Relaxed surfaces of Pt2SbTe3 (P-1)

Miller indices refer to the conventional cell with roughly a = 7.0 Å, b = 8.1 Å, c = 5.3 Å, alpha = 90.0°, beta = 90.0°, gamma = 90.0°. A slab's termination, or an adsorbate's site, needn't be the most stable one. Unless it was free, the lattice is the bulk crystal's, which may come from another functional.

A (001) slab with C added as an adsorbate (1 C, 8 Pt, 4 Sb and 12 Te atoms), relaxed in r2SCAN with the first 12 atoms held:
25
Lattice="7.041 0 0 0.0296 8.1197 0 0 0 22.3558" pbc="T T F"
Te 4.179 1.054 5.938
Te 4.074 5.103 5.86
Te 0.614 3.045 5.951
Sb 0.604 7.158 5.993
Pt 1.799 1.05 7.293
Pt 5.319 3.087 7.285
Pt 1.777 5.095 7.283
Pt 5.291 7.117 7.277
Sb 6.483 0.999 8.57
Te 6.482 5.131 8.582
Te 2.879 7.118 8.622
Te 3.041 3.09 8.673
Te 4 5.005 11.148
Te 4.09 0.935 11.247
Sb 0.515 7.186 11.277
Te 0.576 2.829 11.44
Pt 5.19 3.055 12.54
Pt 1.697 5.001 12.477
Pt 5.287 7.02 12.638
Pt 1.771 0.839 12.802
Te 6.493 4.984 13.891
Te 2.919 6.819 13.945
C 5.331 1.694 13.963
Sb 6.792 0.319 14.475
Te 3.444 2.322 14.574

A (001) slab with C added as an adsorbate (1 C, 8 Pt, 4 Sb and 12 Te atoms), relaxed in r2SCAN with the first 12 atoms held:
25
Lattice="7.041 0 0 0.0296 8.1197 0 0 0 22.3558" pbc="T T F"
Te 4.179 1.054 5.938
Te 4.074 5.103 5.86
Te 0.614 3.045 5.951
Sb 0.604 7.158 5.993
Pt 1.799 1.05 7.293
Pt 5.319 3.087 7.285
Pt 1.777 5.095 7.283
Pt 5.291 7.117 7.277
Sb 6.483 0.999 8.57
Te 6.482 5.131 8.582
Te 2.879 7.118 8.622
Te 3.041 3.09 8.673
Te 4.312 0.872 11.074
Te 3.999 4.965 11.272
Te 0.645 3.104 11.377
Sb 0.658 7.204 11.369
Pt 5.309 7.018 12.545
Pt 2.024 1.185 12.595
Pt 5.214 2.872 12.559
Pt 1.705 5.17 12.743
C 3.384 2.522 13.377
Sb 6.6 0.928 13.79
Te 6.342 5.027 13.982
Te 2.987 7.19 13.965
Te 2.692 3.656 14.933

A (001) slab (8 Pt, 4 Sb and 12 Te atoms), relaxed in r2SCAN with the first 12 atoms held:
24
Lattice="7.041 0 0 0.0296 8.1197 0 0 0 22.3558" pbc="T T F"
Te 4.179 1.054 5.938
Te 4.074 5.103 5.86
Te 0.614 3.045 5.951
Sb 0.604 7.158 5.993
Pt 1.799 1.05 7.293
Pt 5.319 3.087 7.285
Pt 1.777 5.095 7.283
Pt 5.291 7.117 7.277
Sb 6.483 0.999 8.57
Te 6.482 5.131 8.582
Te 2.879 7.118 8.622
Te 3.041 3.09 8.673
Te 4.162 1.017 11.238
Te 4.007 5.048 11.178
Te 0.563 3.007 11.268
Sb 0.558 7.144 11.283
Pt 1.759 1.023 12.578
Pt 5.271 3.043 12.57
Pt 1.729 5.052 12.563
Pt 5.249 7.088 12.565
Sb 6.449 0.981 13.86
Te 6.44 5.091 13.905
Te 2.87 7.08 13.913
Te 2.975 3.039 13.991

A (001) slab with CH3 added as an adsorbate (1 C, 3 H, 8 Pt, 4 Sb and 12 Te atoms), relaxed in r2SCAN with the first 12 atoms held:
28
Lattice="7.041 0 0 0.0296 8.1197 0 0 0 22.3558" pbc="T T F"
Te 4.179 1.054 5.938
Te 4.074 5.103 5.86
Te 0.614 3.045 5.951
Sb 0.604 7.158 5.993
Pt 1.799 1.05 7.293
Pt 5.319 3.087 7.285
Pt 1.777 5.095 7.283
Pt 5.291 7.117 7.277
Sb 6.483 0.999 8.57
Te 6.482 5.131 8.582
Te 2.879 7.118 8.622
Te 3.041 3.09 8.673
Te 4.117 1.063 11.229
Te 0.591 3.078 11.247
Te 4.058 5.092 11.225
Sb 0.595 7.154 11.261
Pt 1.776 1.066 12.601
Pt 5.271 3.097 12.6
Pt 1.751 5.103 12.589
Pt 5.261 7.121 12.592
Sb 6.451 1.027 13.734
Te 6.46 5.131 13.929
Te 2.981 3.088 14.038
Te 2.877 7.133 13.951
C 6.476 0.969 15.894
H 6.988 0.062 16.206
H 7.007 1.848 16.249
H 5.449 0.972 16.253

A (001) slab with CH3 added as an adsorbate (1 C, 3 H, 8 Pt, 4 Sb and 12 Te atoms), relaxed in r2SCAN with the first 12 atoms held:
28
Lattice="7.041 0 0 0.0296 8.1197 0 0 0 22.3558" pbc="T T F"
Te 4.179 1.054 5.938
Te 4.074 5.103 5.86
Te 0.614 3.045 5.951
Sb 0.604 7.158 5.993
Pt 1.799 1.05 7.293
Pt 5.319 3.087 7.285
Pt 1.777 5.095 7.283
Pt 5.291 7.117 7.277
Sb 6.483 0.999 8.57
Te 6.482 5.131 8.582
Te 2.879 7.118 8.622
Te 3.041 3.09 8.673
Te 4.228 0.964 11.246
Te 4.046 5.006 11.203
Te 0.606 2.963 11.291
Sb 0.588 7.103 11.293
Pt 1.793 0.945 12.612
Pt 5.349 2.985 12.624
Pt 1.743 5.054 12.609
Pt 5.298 7.049 12.601
Sb 6.499 0.923 13.915
Te 3.032 2.956 13.944
Te 2.909 7.041 13.946
Te 6.472 5.057 13.956
C 3.33 2.661 16.079
H 3.808 1.694 16.216
H 3.966 3.466 16.437
H 2.354 2.687 16.555
